Relaxed surfaces of As17Zr16Co2 (P-3m1)

Miller indices refer to the conventional cell with roughly a = 3.9 Å, c = 54.0 Å. A slab's termination, or an adsorbate's site, needn't be the most stable one. Unless it was free, the lattice is the bulk crystal's, which may come from another functional.

A (0001) slab (17 As, 2 Co and 16 Zr atoms, net moment 1.6 μB), relaxed in r2SCAN:
35
Lattice="3.8778 0 0 -1.9389 3.3583 0 0 0 66.4087" pbc="T T F"
As 0 0 7.511
Zr 0 2.239 8.856
As 1.939 1.119 10.674
Zr 0 2.239 12.322
As 0 0 13.848
Zr 1.939 1.119 15.352
As 0 2.239 17.049
Zr 1.939 1.119 18.753
As 0 0 20.233
Zr 0 2.239 21.716
As 1.939 1.119 23.429
Zr 0 2.239 25.112
As 0 0 26.625
Zr 1.939 1.119 28.154
As 0 2.239 29.867
Co 0 0 30.278
Zr 1.939 1.119 31.67
As 0 0 33.204
Zr 0 2.239 34.739
Co 0 0 36.131
As 1.939 1.119 36.542
Zr 0 2.239 38.255
As 0 0 39.783
Zr 1.939 1.119 41.297
As 0 2.239 42.979
Zr 1.939 1.119 44.693
As 0 0 46.175
Zr 0 2.239 47.656
As 1.939 1.119 49.36
Zr 0 2.239 51.057
As 0 0 52.561
Zr 1.939 1.119 54.087
As 0 2.239 55.735
Zr 1.939 1.119 57.552
As 0 0 58.898

A (10-10) slab (68 As, 8 Co and 64 Zr atoms, net moment 5.3 μB), relaxed in r2SCAN with the first 70 atoms held:
140
Lattice="3.8778 0 0 0 53.8755 0 0 0 29.5525" pbc="T T F"
As 1.939 3.334 11.978
Zr 1.939 8.084 11.978
Zr 1.939 11.482 11.978
As 1.939 16.15 11.978
Zr 1.939 20.849 11.978
Zr 1.939 24.26 11.978
As 1.939 31.342 11.978
Zr 1.939 36.026 11.978
Zr 1.939 39.428 11.978
As 1.939 44.106 11.978
Zr 1.939 48.825 11.978
Zr 1.939 52.343 11.978
As 0 0 13.097
Co 0 2.929 13.097
As 0 6.575 13.097
As 0 12.964 13.097
As 0 19.347 13.097
As 0 25.704 13.097
As 0 28.171 13.097
As 0 34.528 13.097
As 0 40.911 13.097
As 0 47.3 13.097
Co 0 50.947 13.097
Zr 1.939 1.533 14.217
Zr 1.939 5.05 14.217
As 1.939 9.769 14.217
Zr 1.939 14.448 14.217
Zr 1.939 17.85 14.217
As 1.939 22.533 14.217
Zr 1.939 29.615 14.217
Zr 1.939 33.026 14.217
As 1.939 37.725 14.217
Zr 1.939 42.394 14.217
Zr 1.939 45.791 14.217
As 1.939 50.541 14.217
As 0 3.334 15.336
Zr 0 8.084 15.336
Zr 0 11.482 15.336
As 0 16.15 15.336
Zr 0 20.849 15.336
Zr 0 24.26 15.336
As 0 31.342 15.336
Zr 0 36.026 15.336
Zr 0 39.428 15.336
As 0 44.106 15.336
Zr 0 48.825 15.336
Zr 0 52.343 15.336
As 1.939 0 16.455
Co 1.939 2.929 16.455
As 1.939 6.575 16.455
As 1.939 12.964 16.455
As 1.939 19.347 16.455
As 1.939 25.704 16.455
As 1.939 28.171 16.455
As 1.939 34.528 16.455
As 1.939 40.911 16.455
As 1.939 47.3 16.455
Co 1.939 50.947 16.455
Zr 0 1.533 17.575
Zr 0 5.05 17.575
As 0 9.769 17.575
Zr 0 14.448 17.575
Zr 0 17.85 17.575
As 0 22.533 17.575
Zr 0 29.615 17.575
Zr 0 33.026 17.575
As 0 37.725 17.575
Zr 0 42.394 17.575
Zr 0 45.791 17.575
As 0 50.541 17.575
As 1.939 50.507 7.461
As 1.939 22.531 7.744
As 1.939 37.736 7.744
As 1.939 9.703 7.793
Zr 0 52.234 8.643
Zr 0 20.948 8.847
Zr 0 24.143 8.797
Zr 0 48.931 8.786
Zr 0 8.12 8.902
Zr 0 11.325 8.864
Zr 0 36.147 8.863
Zr 0 39.32 8.869
As 1.939 0.244 9.432
As 1.939 6.278 9.536
Co 1.939 3.262 9.554
As 1.939 13.091 9.605
As 1.939 19.199 9.621
As 1.939 25.822 9.648
As 1.939 34.408 9.628
As 1.939 41.064 9.625
As 1.939 47.151 9.587
As 1.939 28.257 9.682
Co 1.939 50.895 9.781
Zr 0 1.562 10.764
Zr 0 5.014 10.934
Zr 0 45.861 10.949
As 0 50.545 10.902
As 0 9.76 10.989
Zr 0 14.376 10.958
Zr 0 17.919 10.971
As 0 22.544 10.951
Zr 0 29.531 10.965
Zr 0 33.108 10.967
As 0 37.728 10.987
Zr 0 42.364 10.958
Zr 1.939 8.014 18.603
Zr 1.939 11.512 18.594
As 1.939 16.148 18.565
Zr 1.939 20.767 18.586
Zr 1.939 24.344 18.587
As 1.939 31.332 18.601
Zr 1.939 35.957 18.581
Zr 1.939 39.5 18.594
As 1.939 44.115 18.564
Zr 1.939 48.861 18.618
As 1.939 3.331 18.65
Zr 1.939 52.314 18.788
Co 0 2.981 19.771
As 0 12.811 19.927
As 0 19.468 19.924
As 0 25.618 19.871
As 0 28.053 19.904
As 0 34.677 19.931
As 0 40.785 19.947
As 0 6.724 19.966
As 0 47.598 20.016
Co 0 50.613 19.999
As 0 53.631 20.121
Zr 1.939 14.555 20.683
Zr 1.939 17.729 20.69
Zr 1.939 32.928 20.705
Zr 1.939 42.55 20.689
Zr 1.939 45.755 20.65
Zr 1.939 4.944 20.766
Zr 1.939 29.733 20.755
Zr 1.939 1.641 20.91
As 0 16.139 21.808
As 0 31.345 21.809
As 0 44.172 21.759
As 0 3.368 22.091

A (10-11) slab (68 As, 8 Co and 64 Zr atoms, net moment 3.3 μB), relaxed in r2SCAN with the first 85 atoms held:
140
Lattice="3.8778 0 0 1.9389 53.98 0 0 0 31.6605" pbc="T T F"
Zr 1.939 7.721 11.864
Zr 1.939 11.111 12.076
Zr 3.878 29.279 12.086
As 1.939 47 12.069
Zr 3.878 32.684 12.299
Co 1.939 50.639 12.296
As 1.939 15.771 12.366
As 1.939 53.562 12.478
As 3.878 37.374 12.591
Co 3.878 2.505 12.661
Zr 1.939 20.46 12.658
As 3.878 6.145 12.888
Zr 1.939 23.865 12.871
Zr 3.878 42.033 12.881
Zr 3.878 45.424 13.093
As 3.878 12.521 13.285
As 1.939 30.933 13.311
As 3.878 50.165 13.388
Zr 1.939 35.608 13.603
Zr 1.939 1.042 13.691
As 3.878 18.892 13.682
Zr 1.939 39.003 13.814
Zr 1.939 4.553 13.91
As 3.878 25.237 14.078
As 1.939 43.672 14.105
As 1.939 9.263 14.204
As 3.878 27.699 14.231
Zr 1.939 48.382 14.399
Zr 1.939 13.932 14.495
As 3.878 34.043 14.627
Zr 1.939 51.893 14.618
Zr 1.939 17.327 14.706
As 3.878 2.771 14.92
As 1.939 22.002 14.998
As 3.878 40.414 15.024
Zr 3.878 7.512 15.216
Zr 3.878 10.902 15.427
Zr 1.939 29.07 15.438
As 3.878 46.791 15.421
Co 3.878 50.43 15.648
As 3.878 15.562 15.718
Zr 1.939 32.475 15.65
As 3.878 53.353 15.83
As 1.939 37.165 15.943
Co 1.939 2.296 16.012
Zr 3.878 20.252 16.01
As 1.939 5.936 16.239
Zr 3.878 23.656 16.222
Zr 1.939 41.824 16.233
Zr 1.939 45.215 16.445
As 1.939 12.312 16.637
As 3.878 30.724 16.663
As 1.939 49.956 16.74
Zr 3.878 0.833 17.043
As 1.939 18.683 17.034
Zr 3.878 35.399 16.954
Zr 3.878 38.794 17.166
Zr 3.878 4.344 17.262
As 1.939 25.028 17.429
As 3.878 43.463 17.457
As 3.878 9.054 17.555
As 1.939 27.49 17.583
Zr 3.878 13.724 17.846
Zr 3.878 48.174 17.751
As 1.939 33.835 17.978
Zr 3.878 51.684 17.969
Zr 3.878 17.119 18.058
As 1.939 2.562 18.272
As 3.878 21.793 18.349
As 1.939 40.205 18.375
Zr 1.939 7.303 18.568
Zr 1.939 10.693 18.779
Zr 3.878 28.862 18.79
As 1.939 46.582 18.773
Zr 3.878 32.266 19.002
Co 1.939 50.221 19
As 1.939 15.353 19.069
As 1.939 53.144 19.182
As 3.878 36.956 19.294
Co 3.878 2.088 19.364
Zr 1.939 20.043 19.362
As 3.878 5.727 19.591
Zr 1.939 23.447 19.574
Zr 3.878 41.615 19.585
Zr 3.878 45.006 19.796
As 1.939 9.595 7.784
Zr 1.939 52.42 8.27
As 1.939 22.412 8.537
As 1.939 0.35 8.725
Zr 3.878 7.946 8.798
Zr 3.878 11.146 8.958
Co 3.878 50.891 8.967
Co 1.939 3.017 9.165
As 1.939 6.073 9.327
As 1.939 37.572 9.403
Zr 3.878 20.76 9.539
Zr 3.878 23.953 9.693
As 1.939 12.862 9.808
As 1.939 50.126 9.925
As 1.939 18.965 10.204
Zr 3.878 1.31 10.305
Zr 3.878 35.906 10.417
Zr 3.878 4.716 10.631
As 1.939 25.581 10.646
Zr 3.878 39.098 10.621
As 1.939 28.02 10.793
As 3.878 9.454 10.982
Zr 3.878 52.187 11.015
As 1.939 34.135 11.117
Zr 3.878 14.065 11.238
Zr 3.878 48.69 11.23
Zr 3.878 17.596 11.469
As 1.939 40.774 11.519
As 1.939 2.963 11.581
As 3.878 22.217 11.74
As 1.939 30.51 19.92
As 3.878 11.955 20.14
As 3.878 49.74 20.129
Zr 1.939 35.129 20.191
Zr 1.939 0.744 20.422
Zr 1.939 38.661 20.422
Zr 1.939 4.01 20.462
As 3.878 18.592 20.543
As 1.939 43.268 20.674
As 3.878 24.706 20.868
Zr 1.939 47.972 20.911
Zr 1.939 13.629 21.042
As 3.878 27.145 21.014
Zr 1.939 16.821 21.243
As 3.878 33.76 21.456
As 3.878 2.379 21.71
As 3.878 39.858 21.847
Zr 1.939 28.773 21.968
Zr 1.939 31.966 22.122
As 3.878 46.537 22.227
As 3.878 15.156 22.256
Zr 1.939 41.569 22.695
Zr 1.939 44.751 22.879
As 3.878 30.314 23.123
As 3.878 43.094 23.918

A (01-11) slab (68 As, 8 Co and 64 Zr atoms, net moment 4.6 μB), relaxed in r2SCAN with the first 92 atoms held:
140
Lattice="3.8778 0 0 -1.9389 53.98 0 0 0 32.328" pbc="T T F"
Zr 0 5.319 11.939
Zr 1.939 24.561 11.862
As 0 41.25 11.943
Zr 1.939 21.157 12.074
Zr 0 1.808 12.158
As 0 34.879 12.34
As 1.939 16.467 12.366
As 1.939 50.931 12.461
Zr 1.939 11.808 12.657
As 0 28.534 12.736
Zr 1.939 46.19 12.757
Zr 1.939 8.417 12.868
As 0 26.072 12.889
Zr 1.939 42.799 12.968
As 1.939 3.676 13.163
As 0 19.728 13.284
As 1.939 38.14 13.258
Zr 0 52.799 13.466
Zr 1.939 33.45 13.551
As 0 13.357 13.682
Zr 0 49.288 13.685
Zr 1.939 30.045 13.763
As 0 44.578 13.979
As 0 6.98 14.079
As 1.939 22.977 14.204
Co 0 3.341 14.306
Zr 0 39.908 14.27
As 0 0.418 14.488
Zr 1.939 18.302 14.495
Zr 0 36.513 14.481
Zr 1.939 14.907 14.707
Co 1.939 51.475 14.67
As 0 31.839 14.773
As 1.939 47.835 14.897
As 1.939 10.238 14.998
Zr 0 24.77 15.213
Zr 1.939 5.528 15.291
As 1.939 41.459 15.295
Zr 0 21.366 15.426
Zr 1.939 2.017 15.51
As 0 16.676 15.718
As 1.939 35.088 15.692
As 0 51.14 15.813
Zr 0 12.017 16.008
As 1.939 28.743 16.087
Zr 0 46.399 16.108
Zr 0 8.626 16.22
As 1.939 26.281 16.241
Zr 0 43.008 16.32
As 0 3.885 16.515
As 1.939 19.937 16.636
As 0 38.349 16.61
Zr 1.939 53.008 16.818
Zr 0 33.659 16.902
As 1.939 13.566 17.033
Zr 1.939 49.497 17.037
Zr 0 30.254 17.115
As 1.939 44.787 17.33
As 1.939 7.189 17.431
As 0 23.186 17.555
Zr 1.939 40.117 17.621
Co 1.939 3.55 17.658
As 1.939 0.627 17.84
Zr 0 18.511 17.847
Zr 1.939 36.722 17.833
Co 0 51.684 18.022
Zr 0 15.116 18.058
As 1.939 32.048 18.124
As 0 48.044 18.249
As 0 10.447 18.349
Zr 0 5.737 18.643
Zr 1.939 24.979 18.565
As 0 41.668 18.646
Zr 1.939 21.575 18.777
Zr 0 2.226 18.862
As 0 35.297 19.044
As 1.939 16.885 19.07
As 1.939 51.348 19.165
Zr 1.939 12.226 19.36
As 0 28.952 19.439
Zr 1.939 46.608 19.46
Zr 1.939 8.835 19.571
As 0 26.49 19.592
Zr 1.939 43.217 19.671
As 1.939 4.094 19.867
As 0 20.145 19.988
As 1.939 38.557 19.962
Zr 0 53.217 20.17
Zr 1.939 33.868 20.254
As 0 13.775 20.385
Zr 0 49.706 20.389
Zr 1.939 30.463 20.466
As 1.939 22.444 7.667
As 1.939 9.813 8.555
Zr 0 24.179 8.663
Zr 0 20.987 8.928
As 0 50.702 9.051
As 1.939 25.736 9.501
Zr 0 11.479 9.555
Zr 0 8.299 9.765
As 1.939 19.342 9.845
As 0 37.934 10.014
Zr 1.939 52.502 10.134
As 1.939 13.275 10.195
As 1.939 6.537 10.537
Zr 1.939 49.197 10.459
As 1.939 0.46 10.824
Co 1.939 3.252 10.785
As 0 22.74 10.938
Zr 1.939 39.568 11.075
Zr 0 18.152 11.268
Zr 1.939 36.443 11.269
Co 0 51.227 11.34
As 0 47.465 11.372
Zr 0 14.637 11.464
As 0 10.034 11.77
As 0 44.99 20.558
Zr 0 40.387 20.864
Co 0 3.797 20.988
As 0 7.559 20.956
Zr 1.939 18.582 21.059
Zr 0 36.873 21.06
Zr 1.939 15.456 21.253
As 0 32.285 21.39
As 0 0.584 21.504
Co 1.939 51.773 21.543
As 1.939 48.488 21.791
Zr 1.939 5.828 21.869
As 1.939 41.75 22.133
Zr 1.939 2.523 22.194
As 0 17.091 22.314
As 1.939 35.683 22.483
Zr 0 46.725 22.563
As 1.939 29.289 22.827
Zr 0 43.546 22.773
As 0 4.322 23.277
Zr 0 34.038 23.4
Zr 0 30.846 23.665
As 1.939 45.212 23.773
As 1.939 32.581 24.661

A (10-11) slab (68 As, 8 Co and 64 Zr atoms, net moment 4.5 μB), relaxed in r2SCAN with the first 84 atoms held:
140
Lattice="3.8778 0 0 1.9389 53.98 0 0 0 31.5338" pbc="T T F"
As 3.878 18.892 11.943
Zr 1.939 35.608 11.863
Zr 1.939 1.042 11.952
Zr 1.939 39.003 12.075
Zr 1.939 4.553 12.171
As 3.878 25.237 12.338
As 1.939 43.672 12.366
As 1.939 9.263 12.464
As 3.878 27.699 12.492
Zr 1.939 48.382 12.66
Zr 1.939 13.932 12.755
As 3.878 34.043 12.887
Zr 1.939 51.893 12.878
Zr 1.939 17.327 12.967
As 3.878 2.771 13.181
As 1.939 22.002 13.258
As 3.878 40.414 13.284
Zr 3.878 7.512 13.477
Zr 3.878 10.902 13.688
Zr 1.939 29.07 13.699
As 3.878 46.791 13.682
Zr 1.939 32.475 13.911
Co 3.878 50.43 13.909
As 3.878 15.562 13.979
As 3.878 53.353 14.091
As 1.939 37.165 14.204
Co 1.939 2.296 14.273
Zr 3.878 20.252 14.271
As 1.939 5.936 14.5
Zr 3.878 23.656 14.483
Zr 1.939 41.824 14.494
Zr 1.939 45.215 14.705
As 1.939 12.312 14.898
As 3.878 30.724 14.924
As 1.939 49.956 15.001
Zr 3.878 35.399 15.215
Zr 3.878 0.833 15.304
As 1.939 18.683 15.295
Zr 3.878 38.794 15.427
Zr 3.878 4.344 15.522
As 1.939 25.028 15.69
As 3.878 43.463 15.718
As 3.878 9.054 15.816
As 1.939 27.49 15.844
Zr 3.878 48.174 16.011
Zr 3.878 13.724 16.107
As 1.939 33.835 16.239
Zr 3.878 51.684 16.23
Zr 3.878 17.119 16.319
As 1.939 2.562 16.533
As 3.878 21.793 16.61
As 1.939 40.205 16.636
Zr 1.939 7.303 16.828
Zr 1.939 10.693 17.04
As 1.939 46.582 17.034
Zr 3.878 28.862 17.051
As 1.939 15.353 17.33
Zr 3.878 32.266 17.263
Co 1.939 50.221 17.261
As 1.939 53.144 17.443
Co 3.878 2.088 17.625
Zr 1.939 20.043 17.623
As 3.878 36.956 17.555
Zr 1.939 23.447 17.835
Zr 3.878 41.615 17.846
As 3.878 5.727 17.852
Zr 3.878 45.006 18.057
As 3.878 12.104 18.249
As 1.939 30.515 18.275
As 3.878 49.747 18.353
As 3.878 18.474 18.646
Zr 1.939 35.19 18.567
Zr 1.939 0.624 18.655
Zr 1.939 38.585 18.778
Zr 1.939 4.135 18.874
As 3.878 24.819 19.042
As 1.939 43.254 19.069
As 1.939 8.845 19.168
As 3.878 27.281 19.195
Zr 1.939 47.965 19.363
Zr 1.939 13.515 19.459
As 3.878 33.626 19.591
Zr 1.939 51.475 19.582
Zr 1.939 16.91 19.671
As 1.939 37.599 7.713
As 1.939 50.359 8.262
Zr 3.878 35.95 8.742
Zr 3.878 39.101 8.97
As 1.939 30.775 9.112
As 3.878 9.432 9.302
As 1.939 34.228 9.442
Zr 3.878 48.692 9.478
Zr 3.878 52.003 9.563
As 1.939 40.785 9.834
As 3.878 22.193 10.022
As 1.939 46.862 10.166
Zr 1.939 7.769 10.31
Zr 1.939 10.98 10.491
Zr 3.878 29.484 10.543
Zr 3.878 32.63 10.529
As 1.939 53.85 10.466
Co 1.939 50.571 10.6
Co 3.878 2.642 10.766
As 3.878 5.938 10.92
As 3.878 37.373 10.98
Zr 1.939 20.567 11.071
Zr 1.939 23.707 11.244
Zr 3.878 41.997 11.242
As 3.878 12.669 11.385
Zr 3.878 45.493 11.449
As 3.878 50.166 11.695
As 1.939 30.933 11.761
As 3.878 2.352 19.839
As 1.939 21.584 19.773
Zr 3.878 7.025 20.085
As 3.878 39.849 20.148
Zr 3.878 10.521 20.292
Zr 1.939 28.81 20.29
Zr 1.939 31.951 20.463
As 3.878 15.145 20.554
As 3.878 46.58 20.614
Co 3.878 49.875 20.768
Co 1.939 1.946 20.934
Zr 3.878 19.888 21.005
Zr 3.878 23.033 20.99
Zr 1.939 41.538 21.043
As 3.878 52.648 21.068
Zr 1.939 44.748 21.224
As 1.939 5.655 21.367
As 3.878 30.324 21.512
As 1.939 11.732 21.7
Zr 3.878 0.514 21.971
Zr 3.878 3.826 22.056
As 1.939 18.29 22.092
As 3.878 43.086 22.232
As 1.939 21.743 22.421
Zr 3.878 13.416 22.563
Zr 3.878 16.567 22.792
As 1.939 2.159 23.272
As 1.939 14.919 23.821

A (10-13) slab (68 As, 8 Co and 64 Zr atoms, net moment 3.8 μB), relaxed in r2SCAN with the first 94 atoms held:
140
Lattice="3.8778 0 0 1.9389 54.8094 0 0 0 32.315" pbc="T T F"
Co 3.878 1.644 11.744
As 3.878 50.091 11.693
Zr 1.939 32.258 11.775
As 3.878 40.214 12.124
Zr 1.939 10.257 12.216
Zr 3.878 16.722 12.286
As 3.878 5.229 12.415
Zr 1.939 48.199 12.478
Zr 1.939 0.066 12.588
As 1.939 24.649 12.63
As 3.878 30.397 12.566
As 1.939 36.877 12.639
As 1.939 14.846 13.074
As 3.878 21.326 13.147
As 1.939 27.074 13.083
Zr 1.939 51.657 13.125
Zr 1.939 3.524 13.235
As 3.878 46.494 13.298
Zr 3.878 35.001 13.427
Zr 1.939 41.466 13.497
As 3.878 11.509 13.589
Zr 1.939 19.465 13.938
As 3.878 1.632 14.02
Co 3.878 50.078 13.969
As 1.939 8.163 14.102
Zr 3.878 38.344 14.052
Zr 1.939 44.805 14.121
As 1.939 33.323 14.252
Zr 3.878 28.288 14.449
As 3.878 52.957 14.507
Zr 1.939 22.818 14.565
As 3.878 17.783 14.762
Zr 3.878 6.301 14.893
As 3.878 42.943 14.912
Co 1.939 1.027 15.045
Zr 1.939 12.761 14.962
As 1.939 49.474 14.994
Zr 3.878 31.641 15.076
As 1.939 39.597 15.425
Zr 3.878 9.64 15.517
Zr 1.939 16.105 15.587
As 1.939 4.611 15.716
Zr 3.878 47.582 15.779
As 3.878 24.032 15.931
As 1.939 29.779 15.867
As 3.878 36.259 15.94
Zr 1.939 54.258 15.889
As 3.878 14.229 16.375
As 1.939 20.709 16.448
As 3.878 26.457 16.384
Zr 3.878 51.039 16.426
Zr 3.878 2.906 16.536
As 1.939 45.877 16.599
Zr 1.939 34.383 16.728
Zr 3.878 40.848 16.798
As 1.939 10.892 16.89
Zr 3.878 18.848 17.239
As 1.939 1.014 17.321
Co 1.939 49.461 17.27
As 3.878 7.545 17.403
Zr 1.939 37.727 17.353
Zr 3.878 44.188 17.422
As 3.878 32.705 17.553
Zr 1.939 27.67 17.75
As 1.939 52.34 17.808
Zr 3.878 22.201 17.866
As 1.939 17.166 18.063
Zr 1.939 5.683 18.194
As 1.939 42.326 18.213
Co 3.878 0.41 18.346
Zr 3.878 12.144 18.263
As 3.878 48.857 18.295
Zr 1.939 31.023 18.377
As 3.878 38.979 18.726
Zr 1.939 9.023 18.818
Zr 3.878 15.488 18.888
As 3.878 3.994 19.017
Zr 1.939 46.964 19.08
As 1.939 23.414 19.232
As 3.878 29.162 19.168
As 1.939 35.642 19.241
Zr 3.878 53.641 19.19
As 1.939 13.612 19.676
As 3.878 20.092 19.749
As 1.939 25.839 19.685
Zr 1.939 50.422 19.727
Zr 1.939 2.289 19.837
As 3.878 45.26 19.9
Zr 3.878 33.766 20.029
Zr 1.939 40.231 20.099
As 3.878 10.274 20.191
Zr 1.939 18.23 20.54
As 3.878 0.397 20.622
Co 3.878 48.844 20.571
As 1.939 9.32 7.737
Zr 3.878 7.553 8.57
As 1.939 5.703 8.988
Zr 3.878 10.672 9.147
As 3.878 37.474 9.445
As 1.939 21.886 9.989
As 3.878 30.443 9.984
Zr 3.878 4.134 10.118
Zr 3.878 52.315 10.106
As 1.939 12.274 10.186
Zr 1.939 35.705 10.295
Co 1.939 50.746 10.638
As 1.939 2.313 10.694
Zr 3.878 20.125 10.807
As 3.878 33.923 10.838
As 3.878 8.733 10.948
Zr 1.939 38.798 10.876
As 1.939 53.944 10.989
As 1.939 18.277 11.28
Zr 1.939 29.045 11.287
Zr 3.878 23.26 11.358
Zr 1.939 6.879 11.618
Zr 3.878 13.294 11.74
Zr 3.878 37.194 20.575
Zr 1.939 43.609 20.697
Zr 1.939 21.444 21.028
Zr 3.878 27.228 20.957
As 1.939 32.211 21.035
As 3.878 51.354 21.326
Zr 1.939 11.69 21.439
As 3.878 41.756 21.367
As 3.878 16.566 21.477
Zr 3.878 30.363 21.508
As 1.939 48.175 21.621
Co 3.878 54.552 21.677
Zr 1.939 14.783 22.02
As 1.939 38.215 22.129
Zr 3.878 46.354 22.197
Zr 1.939 52.982 22.209
As 3.878 20.045 22.331
As 1.939 28.602 22.326
As 3.878 13.015 22.87
Zr 3.878 39.816 23.168
As 1.939 44.785 23.327
Zr 3.878 42.936 23.745
As 1.939 41.169 24.578
